Relaxed structures: amorphous Si85B15 oxynitride with 85% N

A learned potential made each cell by melting and quenching, and DFT then relaxed it at 0 K.

A cell of the glass, with its volume free (B7N51O8Si37), relaxed in r2SCAN+rVV10:
103
Lattice="10.5112 0 0 0 10.5112 0 0 0 10.5112" pbc="T T T"
Si 4.721 8.573 0.068
N 6.432 8.816 0.225
N 4.653 2.602 0.308
N 4.411 5.507 0.305
Si 3.794 1.042 0.439
Si 8.032 8.392 0.435
Si 10.059 0.095 0.588
O 2.3 3.931 0.579
Si 6.364 2.776 0.758
N 6.756 1.111 0.882
O 0.909 9.78 0.899
Si 0.814 3.541 1.085
N 8.706 9.729 1.172
N 10.156 4.823 1.328
N 8.49 6.989 1.29
B 4.846 6.316 1.384
Si 10.212 6.551 1.42
N 4.331 7.689 1.485
N 9.504 1.451 1.644
Si 8.025 0.593 1.9
N 3.76 0.966 2.18
N 5.912 5.879 2.201
N 6.131 3.216 2.397
Si 1.186 9.151 2.375
Si 7.338 6.706 2.482
N 1.115 2.691 2.623
N 0.602 7.508 2.597
B 3.926 8.251 2.733
N 2.852 9.237 2.698
Si 4.75 2.25 2.83
Si 10.434 1.512 3.059
B 3.227 0.033 3.218
Si 6.481 4.648 3.251
O 7.636 0.541 3.445
N 0.423 10.322 3.368
N 7.955 5.491 3.631
N 7.128 7.907 3.655
B 1.928 2.982 3.79
N 3.464 3.099 3.764
N 4.553 7.92 4.018
N 5.359 1.559 4.247
Si 0.633 7.233 4.341
B 5.942 8.434 4.286
O 0.684 5.611 4.466
B 0.067 0.205 4.711
N 3.082 0.3 4.684
Si 6.629 0.606 4.706
N 9.914 1.52 4.688
O 5.669 4.645 4.653
Si 8.07 6.855 4.702
Si 4.158 4.228 4.987
N 9.616 7.601 4.998
Si 3.922 1.761 5.099
N 3.127 5.509 5.112
N 1.447 3.096 5.185
Si 3.555 7.19 5.237
N 1.988 8.052 5.244
N 6.202 9.526 5.203
Si 1.57 4.771 5.566
Si 2.164 9.751 5.84
N 0.667 0.011 5.989
Si 0.318 1.833 6.223
N 4.192 3.041 6.21
N 7.005 1.036 6.316
N 7.612 6.989 6.356
Si 9.132 7.933 6.587
N 4.477 7.322 6.67
Si 6.918 9.866 6.769
N 8.629 9.473 7.02
N 1.225 5.095 7.159
Si 6.174 7.21 7.276
B 0.567 6.175 7.352
N 3.036 9.896 7.407
N 9.403 2.194 7.465
Si 7.67 1.901 7.61
N 10.305 7.255 7.668
N 1.377 1.842 7.759
Si 4.814 3.131 7.794
Si 4.235 8.666 7.792
N 5.981 8.891 7.824
N 6.608 3.295 7.964
O 4.246 1.651 8.24
Si 2.735 0.959 8.319
N 6.165 6.033 8.551
N 3.996 4.372 8.704
Si 8.829 9.932 8.657
N 7.401 0.477 8.807
Si 10.502 1.94 8.799
Si 7.221 4.693 8.919
N 8.846 5.368 9.168
Si 4.539 6.005 9.171
Si 9.614 6.932 9.211
N 4.036 7.7 9.24
N 10.063 0.359 9.418
N 8.721 8.359 9.408
O 2.458 1.091 9.985
N 10.432 3.046 10.14
Si 6.366 10.484 10.137
N 4.619 10.272 10.194
Si 3.747 4.01 10.392
O 0.224 6.94 10.409
N 7.46 3.837 10.473
Si 9.196 4.234 10.465

A cell of the glass, with its volume free (B7N49O9Si36), relaxed in r2SCAN+rVV10:
101
Lattice="10.2578 0 0 0 10.2578 0 0 0 10.2578" pbc="T T T"
Si 3.855 7.337 0.044
N 2.757 1.987 0.198
Si 6.68 0.629 0.525
N 7.613 9.544 0.469
Si 1.517 5.967 0.816
N 2.327 7.493 0.821
N 5.039 0.552 0.896
Si 1.861 9.196 0.95
N 0.097 2.581 0.989
B 9.213 3.55 0.965
N 5.119 3.231 1.114
N 10.222 6.497 1.151
N 0.257 9.883 1.238
N 4.995 8.051 1.311
Si 4.044 1.943 1.356
N 8.013 6.64 1.663
O 2.423 5.001 1.784
Si 10.252 1.164 2.017
N 8.284 3.54 2.06
Si 6.278 7.128 2.079
Si 4.579 9.585 2.066
N 5.985 5.429 2.211
B 9.384 6.983 2.158
N 2.835 9.809 2.243
Si 7.652 5.074 2.384
O 8.664 1.207 2.464
Si 5.148 4.038 2.709
B 8.455 2.465 3.026
N 3.789 1.825 3.102
B 2.551 5.056 3.137
Si 2.471 0.757 3.478
N 0.869 1.412 3.49
N 9.532 7.444 3.53
N 5.452 10.088 3.492
N 6.74 7.892 3.576
N 3.752 4.52 3.685
N 6.104 3.01 3.912
N 1.503 5.577 3.951
N 7.948 5.254 4.051
Si 5.183 1.472 4.244
B 6.292 9.136 4.191
Si 8.033 6.948 4.296
N 8.769 2.651 4.442
Si 0.707 7.041 4.362
O 1.708 8.282 4.63
Si 0.089 2.15 4.947
Si 7.501 3.771 4.863
O 2.688 0.276 5.004
O 5.41 5.888 5.05
Si 4.119 4.919 5.315
N 6.633 9.503 5.522
Si 1.439 5.142 5.646
N 1.056 3.456 5.815
Si 2.533 9.113 5.78
N 0.263 6.351 5.877
N 5.012 1.18 5.995
N 7.796 7.042 6.075
N 4.088 8.533 6.21
O 4.377 3.659 6.292
N 2.955 5.801 6.255
Si 6.439 5.937 6.306
N 0.237 1.16 6.369
N 7.118 4.405 6.394
Si 7.642 8.775 6.592
N 9.34 8.741 6.771
Si 5.283 9.823 6.807
Si 9.468 6.986 6.979
Si 4.304 2.28 7.116
Si 3.866 7.066 7.141
Si 1.164 2.393 7.177
N 1.666 9.214 7.308
Si 0.079 10.004 7.346
N 8.052 2.567 7.543
N 5.382 6.374 7.53
B 7.282 3.71 7.645
N 2.695 1.919 7.692
N 6.681 9.127 7.952
O 4.382 0.068 8.225
N 9.51 5.975 8.316
B 2.416 8.831 8.513
N 0.309 2.882 8.647
O 4.896 2.406 8.705
N 3.3 7.701 8.654
Si 8.784 1.904 8.819
N 9.573 0.366 8.857
N 6.56 4.29 8.856
Si 3.179 0.898 9.044
Si 10.193 4.606 8.971
Si 5.861 5.805 9.052
Si 7.395 8.427 9.349
N 9.137 8.08 9.544
N 7.07 6.799 9.61
N 2.313 9.766 9.636
Si 5.973 3.053 9.808
N 1.464 4.764 9.799
N 7.331 1.94 10.031
O 4.54 5.881 10.031
Si 8.797 6.381 10.104
Si 1.405 3.033 10.174
N 9.018 4.517 10.209
Si 9.353 9.575 10.237
